Relaxed structures from a DFT study of Cu on Ru's site in Ru (P63/mmc)

They can include metastable forms and reference structures, such as a clean host or a free molecule. Learned potentials proposed many of the starting structures, and made any amorphous part.

A periodic cell (CuRu95), relaxed in PBEsol:
96
Lattice="10.764 0 0 -5.382 9.3219 0 0 0 12.7418" pbc="T T T"
Cu 0.004 1.555 1.057
Ru 2.697 1.553 1.057
Ru 5.386 1.556 1.057
Ru 8.074 1.553 1.057
Ru -1.341 3.888 1.057
Ru 1.348 3.888 1.057
Ru 4.041 3.886 1.057
Ru 6.73 3.886 1.057
Ru -2.689 6.215 1.057
Ru 0.004 6.22 1.057
Ru 2.696 6.215 1.056
Ru 5.386 6.215 1.057
Ru -4.03 8.545 1.057
Ru -1.338 8.544 1.056
Ru 1.346 8.544 1.057
Ru 4.037 8.545 1.056
Ru 1.341 0.782 3.193
Ru 4.041 0.78 3.181
Ru 6.73 0.78 3.181
Ru 9.429 0.782 3.193
Ru 0.004 3.1 3.193
Ru 2.694 3.108 3.176
Ru 5.386 3.111 3.184
Ru 8.077 3.108 3.176
Ru -1.344 5.439 3.181
Ru 1.351 5.439 3.181
Ru 4.042 5.438 3.184
Ru 6.729 5.438 3.184
Ru -2.688 7.768 3.181
Ru 0.004 7.77 3.183
Ru 2.695 7.768 3.181
Ru 5.386 7.77 3.176
Ru 2.693 1.55 5.3
Ru 8.078 1.55 5.3
Ru 0.004 1.555 5.308
Ru 5.386 1.554 5.303
Ru -1.337 3.886 5.3
Ru 1.344 3.886 5.3
Ru 4.037 3.884 5.303
Ru 6.734 3.884 5.303
Ru -2.687 6.216 5.303
Ru 0.004 6.215 5.303
Ru 2.694 6.216 5.302
Ru 5.386 6.219 5.303
Ru -1.343 8.547 5.303
Ru 1.35 8.547 5.303
Ru -4.03 8.55 5.3
Ru 4.037 8.55 5.3
Ru 1.35 0.778 7.427
Ru 4.039 0.781 7.428
Ru 6.732 0.781 7.427
Ru 9.422 0.778 7.428
Ru 0.004 3.109 7.428
Ru 2.694 3.108 7.428
Ru 5.386 3.109 7.428
Ru 8.077 3.108 7.428
Ru -1.344 5.436 7.427
Ru 1.351 5.436 7.428
Ru 4.04 5.439 7.427
Ru 6.731 5.439 7.428
Ru -2.691 7.769 7.428
Ru 0.004 7.769 7.427
Ru 2.698 7.769 7.428
Ru 5.386 7.77 7.428
Ru 0.004 1.555 9.547
Ru 2.693 1.55 9.555
Ru 8.078 1.55 9.555
Ru 5.386 1.554 9.552
Ru -1.337 3.886 9.555
Ru 1.344 3.886 9.555
Ru 4.037 3.884 9.553
Ru 6.734 3.884 9.553
Ru -2.687 6.216 9.552
Ru 0.004 6.215 9.552
Ru 2.694 6.216 9.552
Ru 5.386 6.219 9.553
Ru -1.343 8.547 9.552
Ru 1.35 8.547 9.552
Ru -4.03 8.55 9.555
Ru 4.037 8.55 9.555
Ru 1.342 0.782 11.662
Ru 4.041 0.78 11.675
Ru 6.73 0.78 11.674
Ru 9.43 0.782 11.662
Ru 0.003 3.1 11.663
Ru 2.694 3.108 11.679
Ru 5.386 3.111 11.671
Ru 8.077 3.108 11.679
Ru -1.344 5.439 11.674
Ru 1.351 5.439 11.675
Ru 4.042 5.438 11.671
Ru 6.729 5.438 11.671
Ru -2.688 7.768 11.674
Ru 0.004 7.769 11.672
Ru 2.695 7.768 11.674
Ru 5.386 7.77 11.679
